Relaxed surfaces of Ti19Al39Zr2 (Pmm2)

Miller indices refer to the conventional cell with roughly a = 4.0 Å, b = 4.0 Å, c = 61.0 Å. A slab's termination, or an adsorbate's site, needn't be the most stable one. Unless it was free, the lattice is the bulk crystal's, which may come from another functional.

A (001) slab (39 Al, 19 Ti and 2 Zr atoms, net moment 1.5 μB), relaxed in r2SCAN with the first 50 atoms held:
60
Lattice="3.9664 0 0 0 3.9666 0 0 0 74.0077" pbc="T T F"
Zr 0 0 11.835
Al 1.983 1.983 11.831
Al 1.983 0 13.938
Al 0 1.983 13.94
Ti 0 0 15.793
Al 1.983 1.983 15.996
Al 0 1.983 17.86
Ti 1.983 0 18.057
Al 0 0 19.935
Al 1.983 1.983 19.935
Ti 1.983 0 21.814
Al 0 1.983 22.015
Al 0 0 23.878
Ti 1.983 1.983 24.077
Al 1.983 0 25.958
Al 0 1.983 25.959
Ti 1.983 1.983 27.837
Al 0 0 28.039
Al 1.983 0 29.903
Ti 0 1.983 30.104
Al 0 0 31.984
Al 1.983 1.983 31.983
Ti 0 1.983 33.864
Al 1.983 0 34.066
Al 1.983 1.983 35.932
Ti 0 0 36.125
Al 1.983 0 38.033
Al 0 1.983 38.032
Ti 0 0 39.912
Al 1.983 1.983 40.154
Ti 1.983 0 42.185
Ti 0 1.983 42.185
Al 1.983 1.983 44.216
Ti 0 0 44.458
Al 1.983 0 46.337
Al 0 1.983 46.338
Ti 0 0 48.245
Al 1.983 1.983 48.438
Al 1.983 0 50.304
Ti 0 1.983 50.505
Al 0 0 52.385
Al 1.983 1.983 52.387
Ti 0 1.983 54.266
Al 1.983 0 54.466
Al 0 0 56.331
Ti 1.983 1.983 56.533
Al 1.983 0 58.412
Al 0 1.983 58.41
Ti 1.983 1.983 60.294
Al 0 0 60.492
Al 1.983 1.983 7.577
Zr 0 0 7.782
Al 1.983 0 9.729
Al 0 1.983 9.725
Al 0 1.983 62.364
Ti 1.983 0 62.552
Al 0 0 64.455
Al 1.983 1.983 64.455
Ti 1.983 0 66.28
Al 0 1.983 66.521

A (100) slab (117 Al, 57 Ti and 6 Zr atoms, net moment 14.7 μB), relaxed in r2SCAN with the first 60 atoms held:
180
Lattice="3.9664 0 0 0 60.9388 0 0 0 24.9164" pbc="T T F"
Ti 1.983 0 11.467
Ti 0 2.273 11.467
Al 1.983 4.152 11.467
Ti 0 6.06 11.467
Al 1.983 8.119 11.467
Al 0 10.2 11.467
Al 1.983 12.281 11.467
Al 0 14.146 11.467
Al 1.983 16.227 11.467
Al 0 18.307 11.467
Ti 1.983 20.373 11.467
Al 0 22.249 11.467
Ti 1.983 24.119 11.467
Zr 0 26.521 11.467
Al 1.983 28.505 11.467
Zr 0 30.589 11.467
Al 1.983 32.692 11.467
Ti 0 34.547 11.467
Ti 1.983 36.811 11.467
Al 0 38.689 11.467
Ti 1.983 40.568 11.467
Al 0 42.632 11.467
Al 1.983 44.711 11.467
Al 0 46.793 11.467
Al 1.983 48.657 11.467
Al 0 50.738 11.467
Al 1.983 52.819 11.467
Ti 0 54.879 11.467
Al 1.983 56.787 11.467
Ti 0 58.666 11.467
Ti 0 0 13.45
Al 1.983 2.031 13.45
Al 0 4.153 13.45
Al 1.983 6.253 13.45
Ti 0 8.32 13.45
Al 1.983 10.202 13.45
Ti 0 12.081 13.45
Ti 1.983 14.347 13.45
Al 0 16.225 13.45
Ti 1.983 18.109 13.45
Al 0 20.169 13.45
Al 1.983 22.253 13.45
Al 0 24.323 13.45
Al 1.983 26.254 13.45
Al 0 28.504 13.45
Al 1.983 30.585 13.45
Al 0 32.693 13.45
Al 1.983 34.749 13.45
Al 0 36.614 13.45
Al 1.983 38.689 13.45
Al 0 40.769 13.45
Ti 1.983 42.831 13.45
Al 0 44.713 13.45
Ti 1.983 46.591 13.45
Ti 0 48.857 13.45
Al 1.983 50.736 13.45
Ti 0 52.618 13.45
Al 1.983 54.686 13.45
Al 0 56.785 13.45
Al 1.983 58.908 13.45
Al 1.983 28.52 7.323
Al 0 22.202 7.42
Zr 0 26.414 7.366
Al 1.983 32.724 7.354
Al 0 38.726 7.43
Al 1.983 4.152 7.485
Al 1.983 8.121 7.54
Al 0 10.154 7.459
Al 1.983 16.267 7.46
Al 0 18.285 7.541
Zr 0 30.618 7.465
Al 0 42.653 7.539
Al 1.983 44.673 7.46
Al 0 50.784 7.459
Al 1.983 52.818 7.54
Al 1.983 56.787 7.485
Ti 1.983 0 7.629
Ti 0 2.167 7.591
Ti 0 6.153 7.631
Al 1.983 12.151 7.583
Al 0 14.269 7.582
Ti 1.983 20.243 7.615
Ti 1.983 24.149 7.551
Ti 0 34.661 7.566
Ti 1.983 36.77 7.582
Ti 1.983 40.692 7.611
Al 0 46.671 7.583
Al 1.983 48.788 7.583
Ti 0 54.786 7.631
Ti 0 58.772 7.591
Al 1.983 26.3 9.392
Al 0 28.494 9.352
Al 1.983 30.584 9.409
Al 0 32.666 9.413
Ti 0 0 9.532
Al 1.983 2.037 9.494
Al 0 4.154 9.481
Al 1.983 6.23 9.504
Ti 0 8.3 9.525
Al 1.983 10.193 9.464
Ti 0 12.081 9.481
Ti 1.983 14.34 9.478
Al 0 16.227 9.469
Ti 1.983 18.118 9.527
Al 0 20.177 9.496
Al 1.983 22.24 9.46
Al 0 24.32 9.454
Al 1.983 34.727 9.476
Al 0 36.646 9.49
Al 1.983 38.707 9.465
Al 0 40.762 9.494
Ti 1.983 42.819 9.524
Al 0 44.711 9.468
Ti 1.983 46.598 9.478
Ti 0 48.858 9.481
Al 1.983 50.746 9.465
Ti 0 52.639 9.525
Al 1.983 54.708 9.504
Al 0 56.785 9.481
Al 1.983 58.902 9.494
Ti 0 2.283 15.407
Al 1.983 4.17 15.438
Ti 0 6.071 15.385
Al 1.983 8.128 15.422
Al 0 10.183 15.45
Al 1.983 12.251 15.432
Al 0 14.172 15.432
Al 0 18.298 15.423
Ti 1.983 20.365 15.402
Ti 1.983 36.811 15.438
Al 0 38.696 15.448
Ti 1.983 40.584 15.395
Al 0 42.645 15.422
Al 0 46.768 15.432
Al 1.983 48.688 15.432
Al 0 50.756 15.45
Al 1.983 52.811 15.421
Ti 0 54.868 15.385
Al 1.983 56.769 15.438
Ti 0 58.656 15.407
Ti 1.983 0 15.482
Al 1.983 16.239 15.452
Al 0 22.261 15.467
Ti 1.983 24.14 15.463
Zr 0 26.512 15.501
Al 1.983 28.52 15.546
Zr 0 30.574 15.482
Al 1.983 32.649 15.488
Ti 0 34.543 15.46
Al 1.983 44.702 15.452
Ti 0 -0.001 17.281
Al 1.983 2.176 17.312
Ti 0 8.183 17.301
Ti 0 12.126 17.331
Ti 1.983 14.291 17.332
Ti 1.983 18.226 17.303
Al 1.983 34.656 17.326
Al 0 36.748 17.335
Ti 1.983 42.717 17.302
Ti 1.983 46.65 17.332
Ti 0 48.814 17.331
Ti 0 52.756 17.301
Al 1.983 58.762 17.312
Al 0 4.194 17.438
Al 1.983 6.221 17.363
Al 0 20.188 17.382
Al 0 24.199 17.409
Al 0 40.756 17.381
Al 1.983 54.718 17.363
Al 0 56.746 17.438
Al 1.983 10.16 17.486
Al 0 16.255 17.483
Al 1.983 22.219 17.473
Al 1.983 26.398 17.495
Al 0 32.666 17.545
Al 1.983 38.735 17.462
Al 0 44.687 17.482
Al 1.983 50.78 17.486
Al 0 28.521 17.635
Al 1.983 30.573 17.644

A (010) slab (117 Al, 57 Ti and 6 Zr atoms, net moment 15.8 μB), relaxed in r2SCAN with the first 60 atoms held:
180
Lattice="3.9666 0 0 0 60.9388 0 0 0 24.916" pbc="T T F"
Ti 0 0 11.466
Al 1.983 2.031 11.466
Al 0 4.152 11.466
Al 1.983 6.253 11.466
Al 0 8.119 11.466
Al 1.983 10.203 11.466
Al 0 12.282 11.466
Ti 1.983 14.348 11.466
Al 0 16.227 11.466
Ti 1.983 18.108 11.466
Ti 0 20.371 11.466
Al 1.983 22.25 11.466
Ti 0 24.128 11.466
Al 1.983 26.189 11.466
Al 0 28.247 11.466
Al 1.983 30.354 11.466
Al 0 32.433 11.466
Al 1.983 34.685 11.466
Ti 0 36.82 11.466
Al 1.983 38.686 11.466
Ti 0 40.566 11.466
Ti 1.983 42.83 11.466
Al 0 44.712 11.466
Ti 1.983 46.591 11.466
Al 0 48.658 11.466
Al 1.983 50.737 11.466
Al 0 52.82 11.466
Al 1.983 54.686 11.466
Al 0 56.787 11.466
Al 1.983 58.908 11.466
Ti 1.983 0 13.45
Ti 0 2.273 13.45
Al 1.983 4.153 13.45
Ti 0 6.06 13.45
Ti 1.983 8.321 13.45
Al 0 10.201 13.45
Ti 1.983 12.081 13.45
Al 0 14.146 13.45
Al 1.983 16.226 13.45
Al 0 18.307 13.45
Al 1.983 20.17 13.45
Al 0 22.25 13.45
Al 1.983 24.325 13.45
Ti 0 26.392 13.45
Al 1.983 28.245 13.45
Zr 0 30.35 13.45
Al 1.983 32.434 13.45
Zr 0 34.418 13.45
Al 1.983 36.616 13.45
Al 0 38.69 13.45
Al 1.983 40.77 13.45
Al 0 42.632 13.45
Al 1.983 44.714 13.45
Al 0 46.793 13.45
Ti 1.983 48.858 13.45
Al 0 50.739 13.45
Ti 1.983 52.619 13.45
Ti 0 54.879 13.45
Al 1.983 56.786 13.45
Ti 0 58.666 13.45
Al 1.983 30.338 7.272
Al 0 32.394 7.302
Al 0 16.2 7.435
Al 1.983 22.288 7.438
Al 0 28.245 7.383
Al 1.983 34.665 7.364
Al 1.983 38.66 7.428
Al 0 44.739 7.436
Al 0 4.154 7.458
Al 1.983 10.25 7.456
Al 0 12.27 7.535
Al 1.983 26.221 7.51
Ti 0 36.694 7.546
Al 0 48.669 7.535
Al 1.983 50.689 7.456
Al 0 56.786 7.458
Ti 0 -0.003 7.644
Al 1.983 2.142 7.618
Al 1.983 6.154 7.613
Al 0 8.261 7.592
Ti 1.983 14.231 7.615
Ti 1.983 18.16 7.583
Ti 0 20.327 7.584
Ti 0 24.263 7.608
Ti 0 40.615 7.584
Ti 1.983 42.78 7.583
Ti 1.983 46.708 7.615
Al 0 52.678 7.592
Al 1.983 54.784 7.613
Al 1.983 58.796 7.618
Al 1.983 32.393 9.313
Ti 1.983 0 9.44
Al 1.983 28.287 9.382
Zr 0 34.405 9.442
Ti 0 2.284 9.501
Al 1.983 4.169 9.495
Ti 0 6.065 9.482
Ti 1.983 8.332 9.484
Al 0 10.214 9.469
Ti 1.983 12.101 9.523
Al 0 14.159 9.495
Al 1.983 16.217 9.466
Al 0 18.282 9.484
Al 1.983 20.202 9.483
Al 0 22.269 9.464
Al 1.983 24.332 9.49
Ti 0 26.392 9.504
Zr 0 30.346 9.46
Al 1.983 36.599 9.456
Al 0 38.663 9.453
Al 1.983 40.735 9.482
Al 0 42.657 9.485
Al 1.983 44.722 9.466
Al 0 46.78 9.495
Ti 1.983 48.838 9.523
Al 0 50.725 9.469
Ti 1.983 52.607 9.484
Ti 0 54.874 9.482
Al 1.983 56.77 9.495
Ti 0 58.655 9.501
Ti 0 0 15.375
Al 1.983 2.026 15.419
Al 0 4.14 15.448
Al 1.983 6.221 15.423
Al 0 8.145 15.429
Al 0 12.27 15.422
Ti 1.983 14.33 15.392
Al 0 16.222 15.448
Ti 1.983 18.108 15.436
Ti 0 20.367 15.438
Al 1.983 22.249 15.45
Ti 0 24.137 15.397
Al 1.983 26.202 15.434
Ti 0 36.794 15.417
Ti 0 40.566 15.435
Ti 1.983 42.829 15.435
Al 0 44.717 15.448
Ti 1.983 46.609 15.393
Al 0 48.669 15.421
Al 0 52.795 15.429
Al 1.983 54.718 15.423
Al 0 56.799 15.448
Al 1.983 58.913 15.42
Al 1.983 10.211 15.452
Al 0 28.272 15.494
Al 1.983 30.361 15.511
Al 0 32.445 15.543
Al 1.983 34.651 15.507
Al 1.983 38.678 15.457
Al 1.983 50.728 15.452
Ti 1.983 0 17.306
Ti 0 2.153 17.329
Ti 0 6.094 17.321
Ti 1.983 8.257 17.331
Ti 1.983 12.2 17.303
Al 0 18.179 17.334
Al 1.983 20.292 17.336
Ti 0 26.243 17.308
Al 1.983 40.645 17.333
Al 0 42.758 17.333
Ti 1.983 48.739 17.303
Ti 1.983 52.681 17.331
Ti 0 54.845 17.321
Ti 0 58.786 17.329
Al 0 14.161 17.378
Al 1.983 24.296 17.384
Al 1.983 36.66 17.42
Al 0 46.777 17.379
Al 1.983 4.116 17.461
Al 0 10.227 17.48
Al 1.983 16.183 17.457
Al 0 22.285 17.461
Al 1.983 28.217 17.536
Zr 0 30.331 17.454
Zr 0 34.566 17.505
Al 0 38.655 17.466
Al 1.983 44.754 17.456
Al 0 50.712 17.48
Al 1.983 56.823 17.461
Al 1.983 32.44 17.587
